Relaxed surfaces of MnFeSi (P3m1)

Miller indices refer to the conventional cell with roughly a = 3.9 Å, c = 4.8 Å. A slab's termination, or an adsorbate's site, needn't be the most stable one. Unless it was free, the lattice is the bulk crystal's, which may come from another functional.

A (0001) slab (8 Fe, 8 Mn and 8 Si atoms, net moment 8.7 μB), relaxed in RPBE with the first 13 atoms held:
24
Lattice="3.9593 0 0 0 6.8576 0 0 0 24.0254" pbc="T T F"
Fe 0 0.01 6.044
Si 1.98 5.611 6.718
Si 0 2.371 6.765
Fe 1.98 1.084 7.367
Fe 0 4.618 7.474
Mn 1.98 3.413 8.203
Mn 0 0.013 8.402
Mn 0 2.286 9.128
Mn 1.98 5.715 9.128
Si 1.98 1.143 9.894
Si 0 4.572 9.894
Fe 0 0 10.763
Fe 1.98 3.429 10.763
Si 0 2.28 11.591
Si 1.98 5.723 11.587
Fe 1.98 1.138 12.316
Fe 0 4.577 12.31
Mn 1.98 3.423 13.14
Mn 0 0.012 13.451
Mn 0 2.3 14.012
Mn 1.98 5.711 13.982
Si 1.98 1.105 14.742
Si 0 4.626 14.755
Fe 1.98 3.438 15.443

A (0001) slab (8 Fe, 8 Mn and 8 Si atoms, net moment 8.5 μB), relaxed in RPBE with the first 13 atoms held:
24
Lattice="3.9593 0 0 0 6.8576 0 0 0 24.0254" pbc="T T F"
Fe 1.98 3.437 6.071
Si 1.98 1.104 6.771
Si 0 4.625 6.755
Mn 0 2.299 7.501
Mn 1.98 5.71 7.53
Mn 0 0.011 8.064
Mn 1.98 3.421 8.376
Fe 1.98 1.143 9.196
Fe 0 4.572 9.196
Si 0 2.286 9.925
Si 1.98 5.715 9.925
Fe 0 0 10.763
Fe 1.98 3.429 10.763
Si 1.98 1.143 11.635
Si 0 4.569 11.612
Mn 0 2.292 12.352
Mn 1.98 5.705 12.355
Mn 0 0.01 13.109
Mn 1.98 3.412 13.303
Fe 0 4.614 14.018
Fe 1.98 1.084 14.127
Si 0 2.365 14.724
Si 1.98 5.612 14.771
Fe 0 0.006 15.461

A (0001) slab with O added as an adsorbate (16 Fe, 16 Mn, 1 O and 16 Si atoms, net moment 16.9 μB), relaxed in RPBE with the first 26 atoms held:
49
Lattice="3.9593 6.8576 0 -3.9593 6.8576 0 0 0 24.0254" pbc="T T F"
Fe -1.98 3.437 6.071
Fe 1.98 3.437 6.071
Si 0 4.625 6.755
Si -1.98 7.962 6.771
Si 1.98 7.962 6.771
Si 0 11.482 6.755
Mn 0 2.299 7.501
Mn -1.98 5.71 7.53
Mn 1.98 5.71 7.53
Mn 0 9.157 7.501
Mn 0 0.011 8.064
Mn 0 6.869 8.064
Mn -1.98 10.279 8.376
Mn 1.98 10.279 8.376
Fe 0 4.572 9.196
Fe -1.98 8.001 9.196
Fe 1.98 8.001 9.196
Fe 0 11.429 9.196
Si 0 2.286 9.925
Si -1.98 5.715 9.925
Si 1.98 5.715 9.925
Si 0 9.144 9.925
Fe 0 0 10.763
Fe -1.98 3.429 10.763
Fe 1.98 3.429 10.763
Fe 0 6.858 10.763
Si 0 4.565 11.607
Si -1.982 8.001 11.619
Si 1.982 8.001 11.619
Si 0 11.427 11.614
Mn -1.98 5.706 12.342
Mn 1.98 5.706 12.342
Mn 0 9.156 12.344
Mn 0 2.279 12.4
Mn 0 0.003 13.126
Mn 0 6.89 13.125
Mn -1.981 10.26 13.317
Mn 1.981 10.26 13.317
Fe 0 4.625 13.975
Fe 0 11.483 14.014
Fe -1.969 7.939 14.108
Fe 1.969 7.939 14.108
Si -1.971 5.593 14.748
Si 1.971 5.593 14.748
Si 0 9.23 14.715
Si 0 2.509 14.81
Fe 0 6.849 15.477
Fe 0 13.682 15.554
O 0 1.703 16.271

A (0001) slab with O added as an adsorbate (16 Fe, 16 Mn, 1 O and 16 Si atoms, net moment 16.9 μB), relaxed in RPBE with the first 26 atoms held:
49
Lattice="3.9593 6.8576 0 -3.9593 6.8576 0 0 0 24.0254" pbc="T T F"
Fe -1.98 3.437 6.071
Fe 1.98 3.437 6.071
Si 0 4.625 6.755
Si -1.98 7.962 6.771
Si 1.98 7.962 6.771
Si 0 11.482 6.755
Mn 0 2.299 7.501
Mn -1.98 5.71 7.53
Mn 1.98 5.71 7.53
Mn 0 9.157 7.501
Mn 0 0.011 8.064
Mn 0 6.869 8.064
Mn -1.98 10.279 8.376
Mn 1.98 10.279 8.376
Fe 0 4.572 9.196
Fe -1.98 8.001 9.196
Fe 1.98 8.001 9.196
Fe 0 11.429 9.196
Si 0 2.286 9.925
Si -1.98 5.715 9.925
Si 1.98 5.715 9.925
Si 0 9.144 9.925
Fe 0 0 10.763
Fe -1.98 3.429 10.763
Fe 1.98 3.429 10.763
Fe 0 6.858 10.763
Si 0.005 4.563 11.601
Si 1.985 8 11.619
Si -0.002 11.431 11.607
Si -1.983 8.003 11.651
Mn -1.973 5.706 12.347
Mn 1.981 5.708 12.349
Mn -0.001 9.154 12.345
Mn 0.008 2.281 12.387
Mn -3.941 6.859 13.128
Mn -0.013 6.891 13.122
Mn -1.96 10.256 13.286
Mn 1.983 10.264 13.289
Fe 0.011 4.614 13.969
Fe 0.011 11.464 14.001
Fe 1.996 7.95 14.063
Fe -1.956 7.945 14.286
Si -1.948 5.547 14.748
Si 1.982 5.59 14.744
Si 0.088 9.229 14.716
Si -0.103 2.482 14.762
Fe 0.047 6.841 15.467
Fe 0.017 13.583 15.529
O 0.73 1.619 15.953

A (0001) slab with O added as an adsorbate (16 Fe, 16 Mn, 1 O and 16 Si atoms, net moment 17.2 μB), relaxed in RPBE with the first 26 atoms held:
49
Lattice="3.9593 6.8576 0 -3.9593 6.8576 0 0 0 24.0254" pbc="T T F"
Fe 0 0.01 6.044
Fe 0 6.867 6.044
Si -1.98 5.611 6.718
Si 1.98 5.611 6.718
Si 0 2.371 6.765
Si 0 9.228 6.765
Fe -1.98 7.942 7.367
Fe 1.98 7.942 7.367
Fe 0 4.618 7.474
Fe 0 11.475 7.474
Mn -1.98 10.271 8.203
Mn 1.98 10.271 8.203
Mn 0 0.013 8.402
Mn 0 6.87 8.402
Mn 0 2.286 9.128
Mn -1.98 5.715 9.128
Mn 1.98 5.715 9.128
Mn 0 9.144 9.128
Si 0 4.572 9.894
Si -1.98 8.001 9.894
Si 1.98 8.001 9.894
Si 0 11.429 9.894
Fe 0 0 10.763
Fe -1.98 3.429 10.763
Fe 1.98 3.429 10.763
Fe 0 6.858 10.763
Si 0.004 2.278 11.578
Si -1.98 5.725 11.583
Si 1.98 5.719 11.588
Si -0.004 9.135 11.578
Fe -0.004 4.581 12.307
Fe -1.98 7.999 12.346
Fe 1.98 7.984 12.312
Fe 0.004 11.439 12.307
Mn -1.98 10.283 13.131
Mn 1.98 10.267 13.142
Mn 0.004 0.012 13.458
Mn -0.004 6.869 13.458
Mn -1.98 5.685 13.948
Mn 0.008 2.324 14.011
Mn 1.98 5.703 13.979
Mn -0.008 9.182 14.011
Si 0.004 4.657 14.747
Si 1.98 7.965 14.729
Si -0.004 11.514 14.747
Si -1.98 7.789 14.833
Fe -1.98 3.467 15.456
Fe 1.98 3.463 15.507
O -1.98 8.626 16.284
